Relaxed structures from a DFT study of P on Si's site next to interstitial H in SiGe (F-43m); an ordered alloy

They can include metastable forms, forms that only their symmetry keeps from distorting, and reference structures, such as a clean host or a free molecule. Many lattices were held, and may come from another functional. Learned potentials proposed many of the starting structures, and made any amorphous part.

A supercell with the defect (108 Ge, 1 H, 1 P and 107 Si atoms, charge +1, net moment 1 μB), relaxed in HSE06:
217
Lattice="-0.0001 0 -16.6403 16.6402 0 0.0001 0 -16.6402 0" pbc="T T T"
Ge 16.636 -11.089 -16.634
Ge 2.769 -8.316 -16.634
Si 6.938 -15.259 -15.268
Si 12.497 -15.263 -15.271
Si 4.155 -12.475 -15.26
Si 9.708 -12.484 -15.256
Si 15.252 -12.481 -15.251
Si 1.384 -9.704 -15.25
Si 12.481 -9.71 -15.255
Si 4.16 -6.932 -15.252
Si 9.711 -6.943 -15.259
Si 15.255 -6.935 -15.255
Si 1.39 -4.161 -15.256
Si 6.943 -4.177 -15.271
Si 12.486 -4.166 -15.26
Si 4.164 -1.388 -15.256
Si 9.722 -1.402 -15.276
Si 15.263 -1.391 -15.259
Si 1.394 -15.252 -15.248
Si 6.932 -9.714 -15.248
Ge 0.002 -13.866 -13.866
Ge 5.549 -13.869 -13.892
Ge 11.123 -13.866 -13.898
Ge 2.772 -11.092 -13.866
Ge 8.323 -11.108 -13.856
Ge 13.866 -11.093 -13.866
Ge -0.002 -8.319 -13.864
Ge 5.546 -8.322 -13.866
Ge 11.095 -8.328 -13.869
Ge 8.324 -5.562 -13.877
Ge 13.87 -5.55 -13.869
Ge 2.773 -5.546 -13.866
Ge 0.008 -2.775 -13.87
Ge 5.546 -2.804 -13.898
Ge 11.103 -2.783 -13.876
Ge 2.787 -0.003 -13.856
Ge 8.333 -0.013 -13.901
Ge 13.882 -0.004 -13.877
Si 9.766 -15.294 -12.54
Si 15.257 -15.255 -12.483
Si 4.172 -15.229 -12.478
Si 1.387 -12.478 -12.48
Si 6.908 -12.493 -12.478
Si 12.482 -12.485 -12.482
Si 4.158 -9.707 -12.48
Si 9.705 -9.71 -12.479
Si 15.253 -9.708 -12.481
Si 1.388 -6.933 -12.481
Si 6.934 -6.937 -12.483
Si 12.485 -6.943 -12.485
Si 4.164 -4.162 -12.482
Si 9.721 -4.182 -12.495
Si 15.263 -4.165 -12.485
Si 1.389 -1.385 -12.479
Si 6.973 -1.447 -12.541
Si 12.502 -1.401 -12.495
Ge 8.412 -13.873 -11.19
Ge 5.553 -0.092 -11.19
Ge 2.767 -13.864 -11.078
Ge 13.873 -13.867 -11.097
Ge 5.544 -11.088 -11.078
Ge 11.08 -11.109 -11.097
Ge 16.638 -11.091 -11.092
Ge 2.771 -8.318 -11.092
Ge 8.321 -8.32 -11.095
Ge 13.865 -8.327 -11.094
Ge 5.547 -5.553 -11.097
Ge 11.103 -5.562 -11.098
Ge 0.007 -5.544 -11.094
Ge 2.788 -2.76 -11.097
Ge 8.333 -2.807 -11.106
Ge 13.882 -2.783 -11.098
Ge 0 -0.001 -11.095
Ge 11.127 -0.014 -11.106
P 7.211 -15.531 -9.987
Si 1.377 -15.25 -9.705
Si 12.494 -15.259 -9.712
Si 9.702 -12.495 -9.684
Si 15.253 -12.479 -9.707
Si 4.088 -12.408 -9.704
Si 1.354 -9.674 -9.708
Si 6.93 -9.698 -9.705
Si 12.473 -9.716 -9.707
Si 4.158 -6.933 -9.707
Si 9.709 -6.937 -9.709
Si 15.248 -6.927 -9.71
Si 1.395 -4.153 -9.707
Si 6.939 -4.174 -9.712
Si 12.497 -4.177 -9.716
Si 4.175 -1.382 -9.683
Si 9.766 -1.446 -9.745
Si 15.257 -1.389 -9.708
H 6.345 -14.665 -9.119
Ge 2.769 -16.622 -8.318
Ge 11.116 -13.871 -8.324
Ge 16.635 -13.862 -8.316
Ge 8.302 -11.089 -8.318
Ge 13.867 -11.092 -8.321
Ge 2.721 -11.041 -8.303
Ge 5.542 -8.315 -8.316
Ge 11.092 -8.323 -8.321
Ge 16.619 -8.299 -8.313
Ge 8.324 -5.554 -8.32
Ge 2.772 -5.547 -8.32
Ge 13.87 -5.55 -8.319
Ge 0.003 -2.772 -8.32
Ge 5.551 -2.796 -8.324
Ge 11.124 -2.804 -8.318
Ge 8.413 -0.093 -8.326
Ge 13.874 -0.004 -8.32
Ge 5.277 -13.597 -8.049
Si 4.086 -15.25 -6.858
Si 15.253 -15.253 -6.932
Si 9.703 -15.23 -6.947
Si 1.369 -12.47 -6.924
Si 12.484 -12.476 -6.93
Si 6.93 -12.406 -6.858
Si 4.15 -9.689 -6.924
Si 9.705 -9.708 -6.933
Si 15.244 -9.7 -6.931
Si 1.38 -6.924 -6.931
Si 6.933 -6.933 -6.932
Si 12.478 -6.934 -6.935
Si 4.156 -4.164 -6.93
Si 9.709 -4.163 -6.937
Si 15.254 -4.158 -6.935
Si 1.388 -1.385 -6.933
Si 6.909 -1.383 -6.947
Si 12.483 -1.389 -6.937
Ge 8.324 -2.761 -5.561
Ge 11.081 -0.004 -5.561
Ge -0.001 -16.638 -5.545
Ge 5.544 -16.624 -5.54
Ge 8.304 -13.865 -5.54
Ge 13.867 -13.867 -5.545
Ge 2.719 -13.848 -5.493
Ge 11.091 -11.094 -5.547
Ge 16.624 -11.084 -5.538
Ge 5.527 -11.039 -5.493
Ge 2.764 -8.304 -5.538
Ge 8.318 -8.319 -5.545
Ge 13.86 -8.317 -5.543
Ge 5.547 -5.547 -5.545
Ge 11.093 -5.548 -5.547
Ge 16.637 -5.54 -5.543
Ge 2.773 -2.771 -5.547
Ge 13.868 -2.773 -5.547
Si 6.931 -15.251 -4.15
Si 12.473 -15.253 -4.168
Si 9.706 -12.479 -4.161
Si 15.244 -12.477 -4.153
Si 1.382 -9.702 -4.156
Si 12.476 -9.705 -4.159
Si 4.157 -6.924 -4.154
Si 9.707 -6.934 -4.162
Si 15.252 -6.932 -4.16
Si 1.385 -4.156 -4.159
Si 6.933 -4.153 -4.168
Si 12.482 -4.162 -4.164
Si 4.159 -1.385 -4.161
Si 9.705 -1.385 -4.162
Si 15.254 -1.387 -4.162
Si 1.353 -15.253 -4.127
Si 4.149 -12.47 -4.143
Si 6.933 -9.673 -4.127
Ge 2.771 -16.638 -2.773
Ge 5.542 -13.862 -2.769
Ge 11.092 -13.867 -2.776
Ge 16.619 -13.859 -2.753
Ge 2.763 -11.083 -2.757
Ge 8.318 -11.091 -2.773
Ge 13.86 -11.09 -2.77
Ge 5.539 -8.299 -2.753
Ge 11.091 -8.319 -2.773
Ge 16.637 -8.317 -2.77
Ge 2.77 -5.54 -2.77
Ge 8.32 -5.546 -2.781
Ge 13.867 -5.547 -2.774
Ge -0.001 -2.771 -2.773
Ge 5.547 -2.772 -2.776
Ge 11.097 -2.776 -2.781
Ge 8.322 -0.002 -2.773
Ge 13.866 0 -2.781
Si 4.158 -15.253 -1.387
Si 9.71 -15.255 -1.39
Si 15.247 -15.256 -1.381
Si 1.379 -12.477 -1.378
Si 6.933 -12.478 -1.387
Si 12.478 -12.481 -1.386
Si 4.156 -9.699 -1.378
Si 9.707 -9.709 -1.387
Si 15.252 -9.706 -1.386
Si 1.386 -6.932 -1.386
Si 6.936 -6.927 -1.381
Si 12.481 -6.935 -1.389
Si 4.161 -4.158 -1.386
Si 9.711 -4.165 -1.397
Si 15.255 -4.161 -1.389
Si 1.389 -1.387 -1.388
Si 6.935 -1.39 -1.39
Si 12.486 -1.391 -1.397
Ge 2.771 -13.866 -0.001
Ge 8.323 -13.867 -0.007
Ge 13.87 -13.865 -0.003
Ge 5.546 -11.091 -0.001
Ge 11.092 -11.094 -0.001
Ge 8.32 -8.327 0.001
Ge 13.866 -8.321 0
Ge 11.095 -5.55 -0.004
Ge 0.001 -5.546 0
Ge 5.545 -5.55 -0.003
Ge 2.773 -2.772 -0.001
Ge 8.325 -2.784 -0.016
Ge 13.871 -2.775 -0.004
Ge 0.007 0 0.001
Ge 5.547 -0.003 -0.007
Ge 11.104 -0.005 -0.016
